Relaxed structures from a DFT study of P on Si's site next to interstitial N in SiC (P63mc); 4H polytype

They can include metastable forms, forms that only their symmetry keeps from distorting, and reference structures, such as a clean host or a free molecule. Many lattices were held, and may come from another functional. Learned potentials proposed many of the starting structures, and made any amorphous part.

A supercell with the defect (48 C, 1 N, 1 P and 47 Si atoms), relaxed in r2SCAN:
97
Lattice="9.2337 5.3311 0 -9.2337 5.3311 0 0 5.3311 10.0772" pbc="T T T"
Si -3.099 5.297 0.012
Si 0 5.302 0.009
Si 3.099 5.297 0.013
Si -4.61 7.983 0.005
Si 4.611 7.982 0.005
Si -1.586 7.895 0.067
Si 1.586 7.895 0.067
C 0 10.629 1.782
C -1.538 2.661 1.885
C 1.538 2.662 1.885
C -6.158 5.331 1.882
C -3.084 5.318 1.904
C 0 5.326 1.901
C 3.083 5.318 1.904
C 6.158 5.332 1.882
C -4.616 7.988 1.897
C -1.563 7.972 1.923
C 1.563 7.972 1.923
C 4.616 7.988 1.897
Si 0.001 1.734 2.464
Si -4.625 4.435 2.522
Si -1.538 4.43 2.526
Si 1.539 4.431 2.527
Si 4.627 4.435 2.522
Si -6.162 7.106 2.518
Si -3.092 7.093 2.546
Si 0 7.111 2.524
Si 3.093 7.093 2.546
Si 6.163 7.106 2.519
Si -1.521 9.779 2.481
Si 1.523 9.779 2.482
C -1.53 4.444 4.43
C 1.532 4.444 4.43
C -6.164 7.121 4.422
C -3.087 7.11 4.433
C 3.089 7.111 4.433
C 6.166 7.122 4.423
C 0.001 7.154 4.4
C -4.615 9.778 4.414
C -1.54 9.796 4.388
C 1.542 9.795 4.388
C 4.617 9.778 4.415
C 0.001 12.428 4.385
Si -3.077 5.333 5.044
Si 3.078 5.334 5.044
Si 0.001 5.388 5.006
Si -7.721 7.991 5.027
Si -4.626 8.007 5.047
Si -1.551 8.035 5.026
Si 1.552 8.035 5.026
Si 4.627 8.007 5.048
Si 7.722 7.992 5.027
Si -3.079 10.672 5.028
Si 0 10.663 5.024
Si 3.08 10.672 5.028
C -0.003 5.743 6.817
C -4.653 8.016 6.935
C 4.651 8.016 6.936
C -1.596 8.118 6.905
C 1.595 8.118 6.905
C -6.176 10.674 6.926
C -3.114 10.682 6.917
C 0 10.66 6.923
C 3.112 10.682 6.917
C 6.175 10.674 6.926
C -1.497 13.264 6.954
C 1.496 13.261 6.954
Si -1.6 6.377 7.517
Si 1.596 6.376 7.518
Si -6.198 8.902 7.585
Si -3.126 8.932 7.56
Si -0.002 8.905 7.552
Si 3.124 8.932 7.56
Si 6.195 8.902 7.585
Si -1.565 11.481 7.57
Si 1.563 11.479 7.57
Si -4.627 11.569 7.562
Si 4.624 11.569 7.562
P 0.001 13.865 7.747
N 0.009 4.767 7.85
C -1.566 6.253 9.408
C 1.565 6.254 9.409
C -0.001 8.873 9.449
C -6.18 8.872 9.471
C -3.099 8.873 9.455
C 3.099 8.874 9.455
C 6.178 8.871 9.471
C -4.616 11.54 9.456
C -1.566 11.484 9.462
C 1.565 11.483 9.462
C 4.615 11.54 9.456
C -0.001 13.925 9.565
Si 0 5.229 9.765
Si -1.544 7.99 10.073
Si 1.544 7.991 10.073
Si -6.171 10.668 10.067
Si 6.172 10.668 10.067

A supercell with the defect (48 C, 1 N, 1 P and 47 Si atoms), relaxed in HSE06:
97
Lattice="9.2337 5.3311 0 -9.2337 5.3311 0 0 5.3311 10.0772" pbc="T T T"
Si -3.099 5.297 0.012
Si 0 5.302 0.009
Si 3.099 5.297 0.013
Si -4.61 7.983 0.004
Si 4.611 7.982 0.004
Si -1.587 7.895 0.067
Si 1.587 7.895 0.067
C 0 10.629 1.778
C -1.538 2.661 1.885
C 1.538 2.662 1.885
C -6.158 5.332 1.882
C -3.083 5.318 1.905
C 0 5.326 1.902
C 3.083 5.318 1.905
C 6.158 5.332 1.882
C -4.616 7.988 1.897
C -1.563 7.972 1.924
C 1.563 7.972 1.924
C 4.616 7.988 1.897
Si 0.001 1.733 2.463
Si -4.625 4.435 2.522
Si -1.538 4.43 2.527
Si 1.539 4.43 2.527
Si 4.627 4.435 2.522
Si -6.162 7.106 2.519
Si -3.092 7.093 2.546
Si 0 7.111 2.524
Si 3.093 7.093 2.546
Si 6.163 7.106 2.519
Si -1.521 9.779 2.48
Si 1.522 9.779 2.481
C -1.53 4.444 4.43
C 1.532 4.443 4.43
C -6.164 7.121 4.423
C -3.087 7.11 4.433
C 3.089 7.11 4.433
C 6.166 7.121 4.423
C 0.001 7.154 4.401
C -4.615 9.778 4.414
C -1.54 9.795 4.387
C 1.542 9.795 4.387
C 4.617 9.778 4.415
C 0.001 12.428 4.384
Si -3.077 5.333 5.043
Si 3.078 5.333 5.043
Si 0.001 5.388 5.006
Si -7.721 7.991 5.027
Si -4.626 8.007 5.047
Si -1.551 8.035 5.025
Si 1.552 8.035 5.025
Si 4.627 8.007 5.047
Si 7.722 7.991 5.028
Si -3.079 10.672 5.028
Si 0 10.662 5.023
Si 3.08 10.672 5.027
C -0.003 5.741 6.819
C -4.653 8.017 6.936
C 4.652 8.017 6.936
C -1.596 8.119 6.905
C 1.595 8.119 6.905
C -6.176 10.674 6.926
C -3.114 10.683 6.917
C 0 10.66 6.923
C 3.112 10.683 6.917
C 6.175 10.674 6.926
C -1.496 13.264 6.955
C 1.494 13.261 6.955
Si -1.599 6.378 7.518
Si 1.596 6.377 7.519
Si -6.2 8.902 7.585
Si -3.127 8.932 7.56
Si -0.002 8.904 7.552
Si 3.125 8.932 7.56
Si 6.196 8.902 7.585
Si -1.564 11.481 7.571
Si 1.562 11.479 7.571
Si -4.627 11.569 7.562
Si 4.624 11.57 7.562
P 0.001 13.867 7.749
N 0.008 4.768 7.848
C -1.565 6.252 9.407
C 1.564 6.253 9.409
C -0.001 8.874 9.449
C -6.179 8.872 9.471
C -3.099 8.873 9.455
C 3.099 8.874 9.455
C 6.177 8.871 9.471
C -4.615 11.54 9.456
C -1.566 11.484 9.463
C 1.564 11.483 9.462
C 4.615 11.54 9.456
C -0.001 13.926 9.562
Si 0 5.227 9.762
Si -1.543 7.99 10.072
Si 1.544 7.991 10.073
Si -6.171 10.668 10.067
Si 6.172 10.668 10.066

A supercell with the defect (48 C, 1 N, 1 P and 47 Si atoms), relaxed in PBEsol:
97
Lattice="9.2337 5.3311 0 -9.2337 5.3311 0 0 5.3311 10.0772" pbc="T T T"
Si -3.1 5.296 0.013
Si 0 5.303 0.008
Si 3.1 5.296 0.013
Si -4.609 7.982 0.005
Si 4.61 7.982 0.005
Si -1.591 7.894 0.068
Si 1.591 7.894 0.068
C 0.001 10.628 1.77
C -1.538 2.661 1.885
C 1.537 2.662 1.885
C -6.158 5.332 1.882
C -3.083 5.318 1.905
C 0 5.327 1.902
C 3.083 5.318 1.905
C 6.158 5.332 1.882
C -4.616 7.987 1.897
C -1.565 7.973 1.926
C 1.564 7.972 1.926
C 4.616 7.987 1.897
Si 0.001 1.732 2.462
Si -4.625 4.434 2.522
Si -1.538 4.43 2.527
Si 1.539 4.43 2.527
Si 4.627 4.435 2.522
Si -6.162 7.106 2.519
Si -3.093 7.092 2.548
Si 0 7.112 2.523
Si 3.094 7.092 2.548
Si 6.163 7.107 2.519
Si -1.521 9.779 2.48
Si 1.523 9.779 2.48
C -1.53 4.443 4.429
C 1.533 4.443 4.43
C -6.163 7.121 4.422
C -3.087 7.11 4.435
C 3.089 7.11 4.435
C 6.166 7.122 4.422
C 0.001 7.155 4.401
C -4.615 9.778 4.414
C -1.54 9.796 4.385
C 1.542 9.796 4.385
C 4.618 9.778 4.414
C 0.001 12.427 4.381
Si -3.076 5.333 5.044
Si 3.078 5.333 5.044
Si 0.001 5.386 5.004
Si -7.721 7.99 5.026
Si -4.626 8.007 5.048
Si -1.551 8.034 5.025
Si 1.552 8.034 5.025
Si 4.627 8.007 5.049
Si 7.722 7.991 5.027
Si -3.079 10.673 5.027
Si 0.001 10.663 5.024
Si 3.08 10.672 5.027
C -0.004 5.741 6.818
C -4.654 8.017 6.936
C 4.652 8.017 6.937
C -1.597 8.123 6.904
C 1.596 8.123 6.905
C -6.177 10.673 6.927
C -3.117 10.684 6.915
C -0.001 10.661 6.922
C 3.114 10.684 6.915
C 6.175 10.672 6.927
C -1.497 13.265 6.952
C 1.496 13.26 6.951
Si -1.605 6.381 7.519
Si 1.6 6.379 7.521
Si -6.201 8.902 7.585
Si -3.13 8.935 7.561
Si -0.002 8.904 7.552
Si 3.127 8.934 7.562
Si 6.197 8.902 7.585
Si -1.565 11.48 7.569
Si 1.563 11.477 7.569
Si -4.629 11.57 7.562
Si 4.625 11.571 7.563
P 0.002 13.857 7.748
N 0.013 4.772 7.849
C -1.565 6.252 9.409
C 1.563 6.253 9.411
C -0.001 8.874 9.449
C -6.179 8.872 9.471
C -3.099 8.872 9.455
C 3.099 8.873 9.455
C 6.177 8.871 9.471
C -4.615 11.54 9.455
C -1.567 11.483 9.461
C 1.565 11.482 9.461
C 4.615 11.54 9.456
C -0.001 13.925 9.566
Si 0 5.226 9.772
Si -1.544 7.991 10.073
Si 1.545 7.992 10.073
Si -6.171 10.668 10.067
Si 6.172 10.668 10.067

A supercell with the defect (48 C, 1 N, 1 P and 47 Si atoms), relaxed in RPBE:
97
Lattice="9.2337 5.3311 0 -9.2337 5.3311 0 0 5.3311 10.0772" pbc="T T T"
Si -3.1 5.297 0.013
Si 0 5.303 0.008
Si 3.1 5.297 0.013
Si -4.609 7.982 0.005
Si 4.61 7.982 0.004
Si -1.591 7.894 0.069
Si 1.591 7.894 0.069
C 0.001 10.628 1.772
C -1.538 2.661 1.885
C 1.538 2.662 1.886
C -6.157 5.331 1.882
C -3.083 5.318 1.905
C 0 5.327 1.902
C 3.083 5.318 1.905
C 6.158 5.331 1.882
C -4.616 7.987 1.897
C -1.565 7.973 1.926
C 1.565 7.972 1.926
C 4.616 7.987 1.897
Si 0.001 1.732 2.463
Si -4.625 4.434 2.522
Si -1.538 4.43 2.527
Si 1.539 4.43 2.527
Si 4.627 4.435 2.522
Si -6.161 7.106 2.519
Si -3.093 7.092 2.548
Si 0 7.112 2.522
Si 3.095 7.092 2.548
Si 6.163 7.106 2.519
Si -1.521 9.779 2.481
Si 1.523 9.779 2.481
C -1.53 4.443 4.429
C 1.532 4.443 4.429
C -6.163 7.121 4.421
C -3.087 7.11 4.435
C 3.089 7.11 4.435
C 6.165 7.122 4.422
C 0.001 7.156 4.399
C -4.615 9.778 4.414
C -1.54 9.796 4.386
C 1.542 9.796 4.386
C 4.618 9.777 4.414
C 0.001 12.427 4.381
Si -3.076 5.333 5.044
Si 3.078 5.333 5.044
Si 0.001 5.387 5
Si -7.72 7.99 5.025
Si -4.626 8.007 5.048
Si -1.551 8.034 5.025
Si 1.552 8.034 5.025
Si 4.627 8.007 5.048
Si 7.721 7.991 5.025
Si -3.079 10.672 5.027
Si 0 10.663 5.024
Si 3.08 10.672 5.027
C -0.004 5.746 6.81
C -4.654 8.017 6.936
C 4.652 8.017 6.937
C -1.597 8.123 6.905
C 1.595 8.122 6.905
C -6.177 10.672 6.927
C -3.117 10.683 6.915
C 0 10.661 6.922
C 3.114 10.683 6.915
C 6.175 10.672 6.927
C -1.501 13.263 6.949
C 1.5 13.258 6.949
Si -1.602 6.379 7.52
Si 1.598 6.377 7.521
Si -6.2 8.901 7.585
Si -3.129 8.934 7.561
Si -0.002 8.904 7.552
Si 3.127 8.933 7.562
Si 6.195 8.901 7.585
Si -1.566 11.479 7.569
Si 1.564 11.477 7.569
Si -4.63 11.569 7.562
Si 4.626 11.57 7.563
P 0.002 13.856 7.748
N 0.012 4.772 7.849
C -1.565 6.252 9.411
C 1.564 6.254 9.413
C -0.001 8.874 9.449
C -6.179 8.872 9.471
C -3.099 8.872 9.455
C 3.099 8.873 9.455
C 6.177 8.872 9.471
C -4.616 11.54 9.455
C -1.566 11.483 9.461
C 1.565 11.483 9.461
C 4.615 11.54 9.455
C -0.001 13.928 9.571
Si 0 5.229 9.779
Si -1.544 7.991 10.073
Si 1.545 7.993 10.074
Si -6.171 10.668 10.067
Si 6.171 10.668 10.067
